Relaxed structures from a DFT study of these cases:
- bis(ethylcyclopentadienyl)ruthenium adsorbed on a full inhibitor layer of pyridine (bound by pyridine → C5H4N* + ½ H2; 4.7 per nm²) on bare Cu(111)
- the reaction Ru(EtCp)2 → C14H17Ru* + H* (by C-H scission; Ru(EtCp)2 = bis(ethylcyclopentadienyl)ruthenium) at a full inhibitor layer of pyridine (bound by pyridine → C5H4N* + ½ H2; 4.7 per nm²) on bare Cu(111)
- the reaction Ru(EtCp)2 → Ru(EtCp)* + EtCp* (Ru(EtCp)2 = bis(ethylcyclopentadienyl)ruthenium) at a full inhibitor layer of pyridine (bound by pyridine → C5H4N* + ½ H2; 4.7 per nm²) on bare Cu(111)
- the reaction [C5H4N]* + Ru(EtCp)2 → EtCp* + [C5H4N]Ru(EtCp)* (Ru(EtCp)2 = bis(ethylcyclopentadienyl)ruthenium) at a full inhibitor layer of pyridine (bound by pyridine → C5H4N* + ½ H2; 4.7 per nm²) on bare Cu(111)
- bis(ethylcyclopentadienyl)ruthenium adsorbed on a full inhibitor layer of pyridine (bound by pyridine → C5H4N* + ½ H2; 4.7 per nm²), less one molecule per cell, on bare Cu(111)
- the reaction Ru(EtCp)2 → C14H17Ru* + H* (by C-H scission; Ru(EtCp)2 = bis(ethylcyclopentadienyl)ruthenium) at a full inhibitor layer of pyridine (bound by pyridine → C5H4N* + ½ H2; 4.7 per nm²), less one molecule per cell, on bare Cu(111)
- the reaction [C5H4N]* + Ru(EtCp)2 → EtCp* + [C5H4N]Ru(EtCp)* (Ru(EtCp)2 = bis(ethylcyclopentadienyl)ruthenium) at a full inhibitor layer of pyridine (bound by pyridine → C5H4N* + ½ H2; 4.7 per nm²), less one molecule per cell, on bare Cu(111)

They can include metastable forms and reference structures, such as a clean host or a free molecule. Learned potentials proposed many of the starting structures, and made any amorphous part.

A slab (C35Cu108H28N7), relaxed in r2SCAN+rVV10 with the first 54 atoms held:
178
Lattice="13.0813 0 0 -6.5407 11.3288 0 0 0 25" pbc="T T F"
Cu 2.907 0 6
Cu 7.267 0 6
Cu 11.628 0 6
Cu 0.727 1.259 6
Cu 5.087 1.259 6
Cu 9.448 1.259 6
Cu -1.454 2.518 6
Cu 2.907 2.518 6
Cu 7.267 2.518 6
Cu 0.727 3.776 6
Cu 5.087 3.776 6
Cu 9.448 3.776 6
Cu -1.454 5.035 6
Cu 2.907 5.035 6
Cu 7.267 5.035 6
Cu -3.634 6.294 6
Cu 0.727 6.294 6
Cu 5.087 6.294 6
Cu -1.454 7.553 6
Cu 2.907 7.553 6
Cu 7.267 7.553 6
Cu -3.634 8.811 6
Cu 0.727 8.811 6
Cu 5.087 8.811 6
Cu -5.814 10.07 6
Cu -1.453 10.07 6
Cu 2.907 10.07 6
Cu 1.454 0 8.056
Cu 5.814 0 8.056
Cu 10.174 0 8.056
Cu -0.727 1.259 8.056
Cu 3.634 1.259 8.056
Cu 7.994 1.259 8.056
Cu 1.454 2.518 8.056
Cu 5.814 2.518 8.056
Cu 10.174 2.518 8.056
Cu -0.727 3.776 8.056
Cu 3.634 3.776 8.056
Cu 7.994 3.776 8.056
Cu -2.907 5.035 8.056
Cu 1.454 5.035 8.056
Cu 5.814 5.035 8.056
Cu -0.727 6.294 8.056
Cu 3.634 6.294 8.056
Cu 7.994 6.294 8.056
Cu -2.907 7.553 8.056
Cu 1.454 7.553 8.056
Cu 5.814 7.553 8.056
Cu -5.087 8.811 8.056
Cu -0.727 8.811 8.056
Cu 3.634 8.811 8.056
Cu -2.907 10.07 8.056
Cu 1.454 10.07 8.056
Cu 5.814 10.07 8.056
Cu 2.176 1.255 10.045
Cu 2.175 8.794 10.047
Cu 0.009 0.025 10.088
Cu 6.547 1.24 10.059
Cu 10.91 1.254 10.122
Cu 4.377 2.494 10.142
Cu 8.751 2.495 10.099
Cu -2.165 3.795 10.12
Cu 2.183 3.769 10.135
Cu 6.532 3.776 10.135
Cu 4.374 5.001 10.087
Cu 8.718 4.987 10.139
Cu -2.209 6.27 10.071
Cu 2.157 6.273 10.091
Cu -0.028 7.527 10.094
Cu 8.689 7.528 10.055
Cu 4.388 7.552 10.104
Cu -2.198 8.79 10.097
Cu -4.411 10.056 10.087
Cu -0.035 10.061 10.099
Cu 4.379 10.067 10.117
Cu -2.177 11.317 10.092
Cu 2.157 11.319 10.103
Cu -0.008 2.528 10.175
Cu -0.001 5.03 10.179
Cu 6.534 6.267 10.156
Cu 6.524 8.8 10.165
Cu 7.311 2.462 12.044
Cu 2.902 7.599 12.047
Cu 0.739 8.826 12.05
Cu -3.643 11.273 12.04
Cu 11.708 0.06 12.133
Cu 9.408 1.105 12.125
Cu 2.966 2.409 12.116
Cu 2.939 5.079 12.118
Cu 9.389 6.309 12.083
Cu -1.561 7.525 12.123
Cu -3.737 8.803 12.075
Cu 2.876 10.017 12.073
Cu 5.161 1.176 12.172
Cu 0.817 1.304 12.181
Cu -1.446 2.609 12.214
Cu 5.134 3.638 12.228
Cu 9.52 3.725 12.231
Cu 0.728 3.884 12.245
Cu 7.308 4.903 12.227
Cu -1.485 5.137 12.239
Cu 5.048 6.267 12.16
Cu 0.818 6.388 12.208
Cu 7.249 7.563 12.189
Cu -1.563 9.927 12.157
Cu -5.833 10.145 12.202
Cu 0.688 11.294 12.198
Cu 5.038 8.759 12.254
C 1.969 2.169 13.821
C 4.113 5.454 13.778
C 6.067 0.221 13.856
C 10.429 2.679 13.9
C -1.209 6.36 13.853
C 5.768 10.712 13.891
N 9.732 1.502 14.005
N 0.082 6.797 14.04
C 7.683 6.92 13.967
N -1.267 10.444 14.033
N 1.241 3.3 14.1
N 4.671 4.24 14.081
N 7.581 5.561 14.097
N 5.346 9.434 14.131
H 3.173 7.186 14.576
H 3.039 0.519 14.688
H -0.174 1.219 14.826
H -3.081 6.033 14.846
C 3.605 6.226 14.832
C 2.462 1.413 14.9
H 7.045 1.818 14.89
C 12.615 0.193 14.995
C 6.432 0.933 15.009
C -2.065 6.378 14.972
H -5.041 8.751 15.032
C 10.849 3.264 15.102
H -1.646 4.164 15.058
C 7.933 7.675 15.126
H 2.414 11.295 15.122
C 9.465 0.924 15.172
C 0.483 7.296 15.215
H 1.477 7.721 15.245
H -2.334 9.177 15.244
C -1.688 10.049 15.23
C 4.729 3.81 15.34
H 7.667 3.877 15.28
C 7.716 4.961 15.283
C 0.999 3.671 15.359
C 5.258 8.96 15.374
H 5.146 2.824 15.489
H 0.444 4.592 15.494
H 4.975 7.923 15.472
C 3.683 5.795 16.148
C 2.202 1.788 16.209
C -1.616 6.779 16.219
C 6.034 0.511 16.271
C 10.52 2.711 16.333
C -0.32 7.274 16.343
C 5.962 11.042 16.29
C 9.812 1.517 16.378
C 1.448 2.933 16.446
C 4.264 4.561 16.409
C 8.009 7.063 16.369
C -1.314 10.714 16.392
C 7.91 5.677 16.454
C 5.549 9.732 16.489
H 2.586 1.195 17.033
H 3.297 6.411 16.955
H 12.729 0.362 17.13
H -2.284 6.744 17.074
H 6.344 1.064 17.154
H 10.838 3.201 17.248
H 9.564 1.03 17.313
H 0.058 7.663 17.281
H 8.157 7.66 17.264
H 4.339 4.168 17.415
H 7.988 5.155 17.4
H -1.653 10.355 17.356
H 1.229 3.273 17.452
H 5.462 9.3 17.48

A slab (C44Cu108H42N6Ru), relaxed in r2SCAN+rVV10 with the first 54 atoms held:
201
Lattice="13.0813 0 0 -6.5407 11.3288 0 0 0 30" pbc="T T F"
Cu 2.907 0 6
Cu 7.267 0 6
Cu 11.628 0 6
Cu 0.727 1.259 6
Cu 5.087 1.259 6
Cu 9.448 1.259 6
Cu -1.454 2.518 6
Cu 2.907 2.518 6
Cu 7.267 2.518 6
Cu 0.727 3.776 6
Cu 5.087 3.776 6
Cu 9.448 3.776 6
Cu -1.454 5.035 6
Cu 2.907 5.035 6
Cu 7.267 5.035 6
Cu -3.634 6.294 6
Cu 0.727 6.294 6
Cu 5.087 6.294 6
Cu -1.454 7.553 6
Cu 2.907 7.553 6
Cu 7.267 7.553 6
Cu -3.634 8.811 6
Cu 0.727 8.811 6
Cu 5.087 8.811 6
Cu -5.814 10.07 6
Cu -1.453 10.07 6
Cu 2.907 10.07 6
Cu 1.454 0 8.056
Cu 5.814 0 8.056
Cu 10.174 0 8.056
Cu -0.727 1.259 8.056
Cu 3.634 1.259 8.056
Cu 7.994 1.259 8.056
Cu 1.454 2.518 8.056
Cu 5.814 2.518 8.056
Cu 10.174 2.518 8.056
Cu -0.727 3.776 8.056
Cu 3.634 3.776 8.056
Cu 7.994 3.776 8.056
Cu -2.907 5.035 8.056
Cu 1.454 5.035 8.056
Cu 5.814 5.035 8.056
Cu -0.727 6.294 8.056
Cu 3.634 6.294 8.056
Cu 7.994 6.294 8.056
Cu -2.907 7.553 8.056
Cu 1.454 7.553 8.056
Cu 5.814 7.553 8.056
Cu -5.087 8.811 8.056
Cu -0.727 8.811 8.056
Cu 3.634 8.811 8.056
Cu -2.907 10.07 8.056
Cu 1.454 10.07 8.056
Cu 5.814 10.07 8.056
Cu 8.697 7.531 10.047
Cu -0.002 0.017 10.1
Cu 8.716 0.013 10.145
Cu 2.174 1.247 10.052
Cu 6.549 1.241 10.059
Cu 10.904 1.25 10.149
Cu 8.746 2.502 10.103
Cu -2.178 3.774 10.059
Cu 2.183 3.759 10.147
Cu 6.523 3.775 10.136
Cu 0.01 5.003 10.111
Cu 4.359 4.996 10.092
Cu 8.705 5.02 10.143
Cu -2.221 6.286 10.091
Cu 2.173 6.274 10.068
Cu -0.011 7.543 10.065
Cu 4.365 7.554 10.109
Cu -2.18 8.808 10.096
Cu 2.175 8.808 10.066
Cu 6.524 8.791 10.142
Cu -4.399 10.053 10.077
Cu -0.016 10.065 10.117
Cu 4.376 10.065 10.122
Cu -2.163 11.312 10.102
Cu -0.005 2.513 10.171
Cu 4.367 2.483 10.153
Cu 6.516 6.27 10.154
Cu 7.301 2.473 12.045
Cu -3.629 11.266 12.045
Cu 2.937 2.392 12.146
Cu 9.502 3.794 12.145
Cu -1.468 5.106 12.082
Cu 2.878 5.104 12.125
Cu 0.695 6.338 12.115
Cu -1.453 7.521 12.108
Cu 2.843 7.578 12.08
Cu -3.675 8.812 12.054
Cu 0.725 8.784 12.103
Cu 2.885 10.018 12.1
Cu -5.803 10.101 12.145
Cu 11.687 0.037 12.173
Cu 9.426 1.14 12.234
Cu 5.168 1.178 12.182
Cu 0.795 1.267 12.193
Cu -1.464 2.617 12.18
Cu 5.086 3.642 12.227
Cu 0.693 3.895 12.249
Cu 7.244 4.914 12.218
Cu 5.017 6.264 12.153
Cu -3.632 6.365 12.182
Cu 7.299 7.538 12.164
Cu 5.071 8.723 12.217
Cu -1.525 9.923 12.208
Cu 0.713 11.301 12.201
C 1.869 2.11 13.834
C 10.331 3.035 13.831
C 4.057 5.522 13.781
C 8.165 6.784 13.832
C 6.09 0.285 13.859
C 5.633 10.684 13.933
N 9.78 1.803 14.08
N 1.166 3.264 14.081
N 4.567 4.276 14.052
N 7.662 5.53 14.076
N 5.519 9.327 14.064
N -1.197 10.486 14.077
H 3.134 7.257 14.64
H -1.966 4.813 14.744
H -4.115 8.549 14.746
H 2.878 0.451 14.759
H 7.107 1.902 14.827
C 2.312 1.359 14.939
C 10.698 3.827 14.933
C 3.567 6.284 14.855
C 8.598 7.545 14.932
C 6.504 1.015 14.985
H -0.574 1.185 15.008
C 12.419 0.108 15.09
H 5.625 7.639 15.241
C 5.682 8.721 15.245
C 9.614 1.348 15.321
C 0.887 3.658 15.324
C 4.587 3.797 15.297
C 7.609 5.033 15.311
C -1.546 10.094 15.3
H 9.198 0.349 15.418
H 4.948 2.783 15.413
H 7.23 4.022 15.406
H 0.34 4.59 15.417
H -2.13 9.181 15.361
H 0.229 7.941 15.697
C 2.015 1.759 16.233
C 10.495 3.374 16.229
C 3.653 5.819 16.157
C 8.519 7.042 16.223
C 6.155 0.613 16.266
H 3.085 8.851 16.308
C 5.989 10.82 16.328
C 9.943 2.114 16.433
C 1.275 2.92 16.434
C 4.169 4.546 16.384
C 8.019 5.76 16.421
C 5.903 9.435 16.411
C -1.171 10.805 16.432
H 1.166 6.692 16.464
H -1.261 6.235 16.693
C 0.48 7.516 16.679
H 3.318 6.444 16.978
H 2.353 1.167 17.079
H 6.491 1.177 17.131
H 10.758 4.001 17.076
H -4.243 7.645 17.068
C 2.453 9.15 17.133
H 12.697 0.09 17.219
C -0.783 6.978 17.335
H 9.77 1.724 17.428
H 1.012 3.264 17.427
H 4.227 4.123 17.38
H 7.952 5.32 17.409
H 5.994 8.909 17.355
H -1.471 10.463 17.413
H -1.513 7.773 17.504
C 1.191 8.569 17.474
C 2.726 10.223 18.033
H 3.608 10.844 18.017
H 2.179 5.043 18.325
H -0.562 6.514 18.3
C 0.697 9.287 18.612
H 4.713 6.407 18.704
C 1.634 10.314 18.95
H -0.234 9.093 19.124
Ru 2.583 8.382 19.185
C 2.128 5.094 19.415
C 4.092 6.828 19.482
H 2.237 2.929 19.638
H 1.067 5.152 19.674
H 3.798 3.748 19.768
H 1.535 11.024 19.758
C 2.813 6.33 19.902
C 2.737 3.824 20.015
H 5.321 8.556 20.206
C 4.421 7.964 20.283
C 2.368 7.17 20.974
H 2.653 3.828 21.104
C 3.354 8.176 21.207
H 1.439 7.051 21.513
H 3.301 8.959 21.948

A slab (C44Cu108H42N6Ru), relaxed in r2SCAN+rVV10 with the first 54 atoms held:
201
Lattice="13.0813 0 0 -6.5407 11.3288 0 0 0 30" pbc="T T F"
Cu 2.907 0 6
Cu 7.267 0 6
Cu 11.628 0 6
Cu 0.727 1.259 6
Cu 5.087 1.259 6
Cu 9.448 1.259 6
Cu -1.454 2.518 6
Cu 2.907 2.518 6
Cu 7.267 2.518 6
Cu 0.727 3.776 6
Cu 5.087 3.776 6
Cu 9.448 3.776 6
Cu -1.454 5.035 6
Cu 2.907 5.035 6
Cu 7.267 5.035 6
Cu -3.634 6.294 6
Cu 0.727 6.294 6
Cu 5.087 6.294 6
Cu -1.454 7.553 6
Cu 2.907 7.553 6
Cu 7.267 7.553 6
Cu -3.634 8.811 6
Cu 0.727 8.811 6
Cu 5.087 8.811 6
Cu -5.814 10.07 6
Cu -1.453 10.07 6
Cu 2.907 10.07 6
Cu 1.454 0 8.056
Cu 5.814 0 8.056
Cu 10.174 0 8.056
Cu -0.727 1.259 8.056
Cu 3.634 1.259 8.056
Cu 7.994 1.259 8.056
Cu 1.454 2.518 8.056
Cu 5.814 2.518 8.056
Cu 10.174 2.518 8.056
Cu -0.727 3.776 8.056
Cu 3.634 3.776 8.056
Cu 7.994 3.776 8.056
Cu -2.907 5.035 8.056
Cu 1.454 5.035 8.056
Cu 5.814 5.035 8.056
Cu -0.727 6.294 8.056
Cu 3.634 6.294 8.056
Cu 7.994 6.294 8.056
Cu -2.907 7.553 8.056
Cu 1.454 7.553 8.056
Cu 5.814 7.553 8.056
Cu -5.087 8.811 8.056
Cu -0.727 8.811 8.056
Cu 3.634 8.811 8.056
Cu -2.907 10.07 8.056
Cu 1.454 10.07 8.056
Cu 5.814 10.07 8.056
Cu 8.696 7.527 10.046
Cu -0.004 0.012 10.097
Cu 8.714 0.007 10.138
Cu 2.172 1.242 10.051
Cu 6.547 1.236 10.057
Cu 10.903 1.244 10.146
Cu 4.365 2.476 10.147
Cu 8.744 2.496 10.099
Cu 2.18 3.754 10.142
Cu 6.522 3.769 10.13
Cu 10.9 3.769 10.059
Cu 0.006 4.999 10.108
Cu 4.356 4.991 10.088
Cu 8.702 5.015 10.138
Cu -2.223 6.281 10.088
Cu 2.171 6.268 10.068
Cu 6.514 6.265 10.148
Cu -0.013 7.538 10.064
Cu 4.363 7.548 10.106
Cu -2.181 8.803 10.095
Cu 2.173 8.801 10.065
Cu 6.522 8.786 10.137
Cu -4.401 10.048 10.076
Cu -0.018 10.059 10.114
Cu 4.374 10.06 10.119
Cu -2.165 11.306 10.1
Cu -0.008 2.508 10.164
Cu 7.302 2.467 12.043
Cu -3.631 11.261 12.046
Cu 2.935 2.387 12.143
Cu 9.498 3.788 12.141
Cu -1.473 5.1 12.082
Cu 2.873 5.095 12.123
Cu 0.691 6.331 12.113
Cu 5.013 6.256 12.146
Cu -1.456 7.515 12.105
Cu 2.838 7.569 12.08
Cu -3.677 8.808 12.054
Cu 0.721 8.778 12.102
Cu 2.882 10.009 12.096
Cu -5.806 10.096 12.142
Cu 11.687 0.029 12.173
Cu 9.427 1.128 12.227
Cu 5.168 1.174 12.176
Cu 0.793 1.262 12.182
Cu -1.467 2.609 12.174
Cu 5.087 3.634 12.219
Cu 0.684 3.889 12.243
Cu 7.237 4.908 12.217
Cu -3.634 6.36 12.174
Cu 7.3 7.53 12.157
Cu 5.068 8.712 12.209
Cu -1.527 9.919 12.212
Cu 0.711 11.296 12.192
C 1.865 2.108 13.83
C 10.314 3.028 13.829
C 4.064 5.515 13.774
C 8.183 6.771 13.824
C 6.088 0.295 13.853
C 5.641 10.662 13.928
N 4.566 4.265 14.042
N 9.783 1.785 14.073
N 1.152 3.257 14.074
N 7.658 5.527 14.074
N 5.523 9.304 14.057
N -1.196 10.495 14.081
H 3.14 7.247 14.638
H -4.078 8.53 14.732
H 2.879 0.455 14.761
H 7.119 1.909 14.81
H -2.009 4.81 14.752
C 2.303 1.358 14.938
C 10.671 3.817 14.936
C 3.567 6.27 14.851
C 8.621 7.532 14.922
C 6.519 1.022 14.975
H -0.56 1.158 15.009
C 12.432 0.081 15.088
H 5.631 7.613 15.227
C 5.691 8.695 15.235
C 9.627 1.319 15.311
C 0.86 3.646 15.316
C 4.568 3.774 15.283
C 7.59 5.039 15.312
C -1.526 10.102 15.309
H 9.226 0.314 15.4
H 4.925 2.758 15.392
H 7.19 4.037 15.411
H 0.305 4.574 15.404
H -2.109 9.188 15.377
H 0.223 7.949 15.707
C 3.635 5.793 16.149
C 1.994 1.754 16.23
C 10.477 3.354 16.229
C 8.527 7.039 16.215
C 6.191 0.617 16.261
H 3.099 8.82 16.301
C 6.005 10.79 16.323
C 9.946 2.084 16.426
C 1.243 2.908 16.427
C 4.143 4.517 16.371
C 8.006 5.766 16.419
C 5.916 9.404 16.403
C -1.135 10.81 16.435
H 1.158 6.691 16.456
H -1.267 6.245 16.72
C 0.481 7.519 16.685
H 3.297 6.414 16.972
H 2.33 1.163 17.077
H 6.541 1.18 17.121
H 10.732 3.979 17.079
H -4.228 7.642 17.057
C 2.476 9.127 17.129
H 12.716 0.056 17.215
H 6.011 8.876 17.344
H 9.782 1.684 17.419
H 0.966 3.246 17.418
H 4.186 4.086 17.364
H 7.927 5.334 17.409
C -0.777 6.987 17.353
H -1.418 10.466 17.421
H -1.502 7.785 17.531
C 1.208 8.564 17.475
C 2.769 10.194 18.029
H 3.66 10.802 18.008
H 2.158 5.027 18.312
H -0.548 6.525 18.317
C 0.731 9.285 18.618
H 4.713 6.355 18.681
C 1.684 10.299 18.951
H -0.199 9.103 19.134
Ru 2.611 8.353 19.183
C 2.117 5.07 19.403
C 4.104 6.779 19.466
H 2.191 2.903 19.612
H 3.767 3.694 19.733
H 1.058 5.143 19.668
H 1.599 11.009 19.761
C 2.823 6.293 19.892
C 2.709 3.787 19.989
H 5.358 8.488 20.192
C 4.452 7.906 20.271
C 2.395 7.132 20.972
H 2.635 3.786 21.079
C 3.394 8.124 21.204
H 1.469 7.021 21.517
H 3.357 8.903 21.951

A slab (C44Cu108H42N6Ru), relaxed in r2SCAN+rVV10 with the first 54 atoms held:
201
Lattice="13.0813 0 0 -6.5407 11.3288 0 0 0 30" pbc="T T F"
Cu 2.907 0 6
Cu 7.267 0 6
Cu 11.628 0 6
Cu 0.727 1.259 6
Cu 5.087 1.259 6
Cu 9.448 1.259 6
Cu -1.454 2.518 6
Cu 2.907 2.518 6
Cu 7.267 2.518 6
Cu 0.727 3.776 6
Cu 5.087 3.776 6
Cu 9.448 3.776 6
Cu -1.454 5.035 6
Cu 2.907 5.035 6
Cu 7.267 5.035 6
Cu -3.634 6.294 6
Cu 0.727 6.294 6
Cu 5.087 6.294 6
Cu -1.454 7.553 6
Cu 2.907 7.553 6
Cu 7.267 7.553 6
Cu -3.634 8.811 6
Cu 0.727 8.811 6
Cu 5.087 8.811 6
Cu -5.814 10.07 6
Cu -1.453 10.07 6
Cu 2.907 10.07 6
Cu 1.454 0 8.056
Cu 5.814 0 8.056
Cu 10.174 0 8.056
Cu -0.727 1.259 8.056
Cu 3.634 1.259 8.056
Cu 7.994 1.259 8.056
Cu 1.454 2.518 8.056
Cu 5.814 2.518 8.056
Cu 10.174 2.518 8.056
Cu -0.727 3.776 8.056
Cu 3.634 3.776 8.056
Cu 7.994 3.776 8.056
Cu -2.907 5.035 8.056
Cu 1.454 5.035 8.056
Cu 5.814 5.035 8.056
Cu -0.727 6.294 8.056
Cu 3.634 6.294 8.056
Cu 7.994 6.294 8.056
Cu -2.907 7.553 8.056
Cu 1.454 7.553 8.056
Cu 5.814 7.553 8.056
Cu -5.087 8.811 8.056
Cu -0.727 8.811 8.056
Cu 3.634 8.811 8.056
Cu -2.907 10.07 8.056
Cu 1.454 10.07 8.056
Cu 5.814 10.07 8.056
Cu 6.53 1.242 10.044
Cu -2.171 3.77 10.041
Cu 8.704 7.534 10.041
Cu 2.137 1.233 10.071
Cu 10.88 1.259 10.131
Cu 4.339 2.496 10.139
Cu 8.72 2.509 10.089
Cu 2.173 3.751 10.13
Cu 6.5 3.784 10.129
Cu 0.05 5.014 10.135
Cu 4.358 5.031 10.112
Cu 8.694 5.025 10.107
Cu -2.192 6.287 10.062
Cu 2.192 6.286 10.11
Cu 6.529 6.274 10.145
Cu 0.021 7.542 10.085
Cu 4.35 7.53 10.098
Cu -2.164 8.813 10.083
Cu 2.183 8.803 10.1
Cu 6.547 8.771 10.118
Cu -4.398 10.041 10.076
Cu 4.343 10.087 10.118
Cu -2.168 11.308 10.089
Cu 6.54 11.308 10.126
Cu 8.694 0.008 10.178
Cu -0.007 2.499 10.196
Cu -0.002 10.048 10.151
Cu 7.227 2.493 12.027
Cu -1.426 5.095 12.027
Cu -3.602 8.779 12.035
Cu -3.643 11.251 12.014
Cu 5.087 1.237 12.129
Cu 2.843 2.375 12.129
Cu 9.492 3.827 12.073
Cu 2.874 5.041 12.103
Cu -3.567 6.343 12.094
Cu -1.415 7.532 12.07
Cu 5.094 8.812 12.055
Cu 7.164 0.023 12.203
Cu 11.629 0.049 12.156
Cu 9.343 1.238 12.241
Cu 11.554 2.604 12.175
Cu 4.972 3.718 12.211
Cu 7.227 4.896 12.218
Cu 0.773 6.367 12.197
Cu 5.101 6.372 12.188
Cu 2.919 7.545 12.206
Cu 7.372 7.459 12.21
Cu 0.745 8.804 12.208
Cu -1.508 9.935 12.239
Cu 7.332 9.91 12.182
Cu 2.865 10.026 12.157
Cu 0.676 1.179 12.306
Cu 0.686 3.833 12.308
C 5.823 0.473 13.838
C 1.881 2.004 13.842
C 10.298 3.131 13.787
C 8.521 6.532 13.811
H 3.097 10.919 13.845
C 12.64 0.078 13.909
H 0.335 5.821 13.927
N 4.585 4.473 14.047
C 4.979 5.779 14.02
N 7.882 5.348 14.072
N 6.823 10.254 14.059
N -1.303 10.593 14.12
N 9.512 2.068 14.155
N 1.118 3.094 14.177
H -1.633 4.794 14.518
H 2.963 0.313 14.604
Ru 1.882 8.157 14.558
H 4.704 8.913 14.588
C 2.853 10.124 14.555
H 6.559 2.284 14.696
H -3.482 8.155 14.677
C -2.234 3.936 14.799
C 0.547 6.427 14.823
C 2.38 1.186 14.872
C 6.087 1.335 14.917
C -4.003 7.228 14.894
H 11.694 1.651 14.997
C 3.753 9.141 15.037
C 12.178 0.696 15.078
H 4.037 2.809 15.116
C 4.386 3.825 15.203
C 5.258 6.394 15.248
C 7.788 4.879 15.31
H -1.524 7.061 15.329
H 5.663 7.396 15.253
H 7.636 8.818 15.276
C 7.05 9.725 15.261
H 0.838 10.723 15.29
C 9.264 1.83 15.446
H 7.267 3.938 15.434
H 2.533 5.552 15.351
C 1.699 10.096 15.401
C -1.603 10.238 15.368
C 0.836 3.35 15.456
H -2.012 9.244 15.504
H 8.624 0.991 15.67
H 0.19 4.188 15.656
C 1.653 6.084 15.679
C -0.547 6.771 15.683
C 10.64 3.65 16.139
C 5.727 0.998 16.213
C 2.132 1.485 16.201
C 8.972 6.749 16.193
C 3.202 8.604 16.239
C 12.349 0.118 16.325
C 4.627 4.41 16.431
C 8.307 5.552 16.409
C 5.095 5.72 16.446
C 6.533 10.268 16.425
C 1.339 2.585 16.5
C 9.82 2.581 16.472
C 1.96 9.239 16.514
C -1.393 11.085 16.45
H 3.652 7.835 16.846
H -1.98 4.273 16.899
H 2.534 0.858 16.99
H 5.904 1.692 17.029
C 1.195 6.138 17.022
C -0.15 6.563 17.003
H -3.667 7.296 17.021
H 11.939 0.599 17.207
H 4.46 3.847 17.34
H 8.202 5.127 17.399
H 5.343 6.204 17.386
H 6.706 9.775 17.375
H -1.671 10.769 17.448
H 9.603 2.321 17.503
H 1.085 2.849 17.52
H 0.133 9.159 17.603
C 1.205 9.232 17.797
H -0.757 6.757 17.879
H 7.753 0.066 18.028
H 2.515 4.825 18.029
C 1.986 5.762 18.234
H 2.786 6.496 18.419
H 1.477 8.359 18.39
C 1.509 10.507 18.592
H 2.578 10.589 18.8
H 0.359 4.871 19.356
C 1.154 5.606 19.501
H 0.973 10.513 19.544
H 0.678 6.547 19.788
H 1.772 5.278 20.339
